Relaxed crystal structures

NaAlSiO4 (Pca21), relaxed in r2SCAN+rVV10:
{"group": "Pca2_1", "cell": {"a": 10.208, "b": 5.141, "c": 13.929}, "sites": [["Na", "4a", 0.0239, 0.0502, 0], ["Na", "4a", 0.2105, 0.561, 0.2473], ["Al", "4a", 0.0282, 0.9391, 0.7489], ["Al", "4a", 0.2191, 0.5494, -0.0034], ["Si", "4a", 0.0326, 0.4393, 0.622], ["Si", "4a", 0.2217, 0.0493, 0.374], ["O", "4a", 0.0027, 0.8585, 0.1505], ["O", "4a", -0.0067, 0.6215, 0.7126], ["O", "4a", 0.055, 0.4896, 0.028], ["O", "4a", 0.0693, 0.9876, 0.3488], ["O", "4a", 0.1862, 0.481, 0.598], ["O", "4a", 0.1926, 0.9636, 0.7814], ["O", "4a", 0.2634, 0.8795, 0.4674], ["O", "4a", 0.2438, 0.3557, 0.3968]]}

Rb2NaAlO3 (C2/m), relaxed in r2SCAN+rVV10:
{"group": "C2/m", "cell": {"a": 6.503, "b": 11.633, "c": 6.418, "beta": 102.49}, "sites": [["Rb", "4g", 0, 0.1932, 0], ["Rb", "4h", 0, 0.276, 0.5], ["Na", "4i", 0.3804, 0, 0.1336], ["Al", "4i", 0.167, 0, 0.6523], ["O", "4i", 0.1193, 0, 0.3601], ["O", "8j", 0.2014, 0.3801, 0.2217]]}

Rb2KAlO3 (C2/m), relaxed in r2SCAN+rVV10:
{"group": "C2/m", "cell": {"a": 6.968, "b": 11.359, "c": 6.651, "beta": 103.73}, "sites": [["Rb", "4g", 0, 0.1947, 0], ["Rb", "4h", 0, 0.2733, 0.5], ["K", "4i", 0.3718, 0, 0.1438], ["Al", "4i", 0.1595, 0, 0.6481], ["O", "4i", 0.1065, 0, 0.3652], ["O", "8j", 0.2189, 0.3743, 0.2326]]}

KNa3Al4Si4O16 (P63), relaxed in r2SCAN+rVV10:
{"group": "P6_3", "cell": {"a": 9.889, "c": 8.345}, "sites": [["K", "2a", 0, 0, 0.0025], ["Na", "6c", 0.0034, 0.4458, 0.4954], ["Al", "2b", "1/3", "2/3", 0.2972], ["Al", "6c", 0.0853, 0.3306, 0.8095], ["Si", "2b", "1/3", "2/3", 0.6964], ["Si", "6c", 0.086, 0.3315, 0.1801], ["O", "2b", "1/3", "2/3", 0.5037], ["O", "6c", 0.0084, 0.3059, 0.0029], ["O", "6c", 0.0454, 0.7804, 0.8092], ["O", "6c", 0.0629, 0.7785, 0.1725], ["O", "6c", 0.1555, 0.5122, 0.2317], ["O", "6c", 0.1667, 0.5266, 0.7599]]}

KNa3Al4Si4O16 (P21), relaxed in r2SCAN+rVV10:
{"group": "P2_1", "cell": {"a": 10.013, "b": 8.35, "c": 9.94, "beta": 121.24}, "sites": [["K", "2a", -0.0126, 0.0021, -0.0023], ["Na", "2a", 0.4395, 0.4928, -0.0144], ["Na", "2a", 0.5596, 0.4961, 0.5634], ["Na", "2a", 0.994, 0.4956, 0.4315], ["Al", "2a", 0.6536, 0.303, 0.3189], ["Al", "2a", 0.321, 0.8124, 0.0814], ["Al", "2a", 0.7564, 0.8035, 0.6604], ["Al", "2a", 0.909, 0.808, 0.2504], ["Si", "2a", 0.653, 0.6899, 0.3185], ["Si", "2a", 0.3213, 0.1766, 0.0816], ["Si", "2a", 0.7569, 0.185, 0.66], ["Si", "2a", 0.9085, 0.1819, 0.2511], ["O", "2a", 0.6155, 0.5038, 0.2683], ["O", "2a", 0.271, 0.0027, -0.0027], ["O", "2a", 0.7008, 0.0022, 0.6606], ["O", "2a", 0.9781, 0.0029, 0.3123], ["O", "2a", 0.7749, 0.8154, 0.0477], ["O", "2a", 0.2567, 0.7959, 0.2136], ["O", "2a", 0.9558, 0.803, 0.7292], ["O", "2a", 0.7738, 0.1692, 0.0659], ["O", "2a", 0.2759, 0.1823, 0.2166], ["O", "2a", 0.939, 0.178, 0.7108], ["O", "2a", 0.5075, 0.199, 0.1567], ["O", "2a", 0.6464, 0.2635, 0.4875], ["O", "2a", 0.8381, 0.2509, 0.3542], ["O", "2a", 0.5231, 0.7968, 0.1723], ["O", "2a", 0.6423, 0.7223, 0.4736], ["O", "2a", 0.8264, 0.7366, 0.3556]]}

NaPtAlO4 (Imma), relaxed in r2SCAN+rVV10:
{"group": "Imma", "cell": {"a": 5.75, "b": 6.309, "c": 8.503}, "sites": [["Na", "4e", 0, 0.25, 0.6473], ["Pt", "4a", 0, 0, 0], ["Al", "4c", 0.25, 0.25, 0.25], ["O", "8h", 0, 0.051, 0.2373], ["O", "8i", 0.2213, 0.25, 0.0235]]}

NaPtAlO4 (Imma), relaxed in r2SCAN+rVV10:
{"group": "Imma", "cell": {"a": 5.673, "b": 6.222, "c": 8.396}, "sites": [["Al", "4e", 0, 0.25, 0.6501], ["Pt", "4a", 0, 0, 0], ["Na", "4c", 0.25, 0.25, 0.25], ["O", "8h", 0, -0.0154, 0.2404], ["O", "8i", 0.2359, 0.25, -0.0157]]}

Na7Al3O8 (P-1), relaxed in r2SCAN+rVV10:
{"group": "P-1", "cell": {"a": 5.817, "b": 7.905, "c": 11.218, "alpha": 69.36, "beta": 89.46, "gamma": 70.91}, "sites": [["Na", "2i", 0.024, 0.2113, 0.2276], ["Na", "2i", 0.0487, 0.1928, 0.7388], ["Na", "2i", 0.1259, 0.5877, 0.057], ["Na", "2i", 0.161, 0.5977, 0.5484], ["Na", "2i", 0.2246, 0.0197, 0.0495], ["Na", "2i", 0.2424, 0.9902, 0.5558], ["Na", "2i", 0.353, 0.3983, 0.8316], ["Al", "2i", 0.332, 0.4029, 0.3427], ["Al", "2i", 0.4335, 0.8009, 0.3622], ["Al", "2i", 0.4574, 0.8248, 0.8557], ["O", "2i", 0.0322, 0.4897, 0.2698], ["O", "2i", 0.1407, 0.9095, 0.3938], ["O", "2i", 0.1764, 0.8658, 0.9189], ["O", "2i", 0.278, 0.3021, 0.035], ["O", "2i", 0.3396, 0.2652, 0.508], ["O", "2i", 0.4296, 0.5934, 0.3383], ["O", "2i", 0.45, 0.72, 0.7379], ["O", "2i", 0.4748, 0.0618, 0.7776]]}

Rb2NaAlO3 (P-1), relaxed in r2SCAN+rVV10:
{"group": "P-1", "cell": {"a": 6.503, "b": 6.606, "c": 6.423, "alpha": 95.42, "beta": 102.45, "gamma": 61.74}, "sites": [["Rb", "2i", 0.8027, 0.3861, -0.0028], ["Rb", "2i", 0.7276, 0.5516, 0.4976], ["Na", "2i", 0.373, 0.0164, 0.1351], ["Al", "2i", 0.168, -0.0023, 0.6522], ["O", "2i", 0.1123, 0.014, 0.3604], ["O", "2i", 0.8191, 0.7655, 0.2131], ["O", "2i", 0.5793, 0.245, 0.2317]]}
